Relaxed surfaces of GeNbAs (P4/nmm)

Miller indices refer to the conventional cell with roughly a = 3.6 Å, c = 7.9 Å. A slab's termination, or an adsorbate's site, needn't be the most stable one. Unless it was free, the lattice is the bulk crystal's, which may come from another functional.

A (001) slab (4 As, 4 Ge and 4 Nb atoms), relaxed in r2SCAN:
12
Lattice="3.5867 0 0 0 3.5867 0 0 0 28.905" pbc="T T F"
As 2.69 2.69 7.408
Nb 0.897 0.897 8.428
Ge 2.69 0.897 10.481
Ge 0.897 2.69 10.481
Nb 2.69 2.69 12.564
As 0.897 0.897 13.598
As 2.69 2.69 15.307
Nb 0.897 0.897 16.341
Ge 2.69 0.897 18.424
Ge 0.897 2.69 18.424
Nb 2.69 2.69 20.477
As 0.897 0.897 21.497
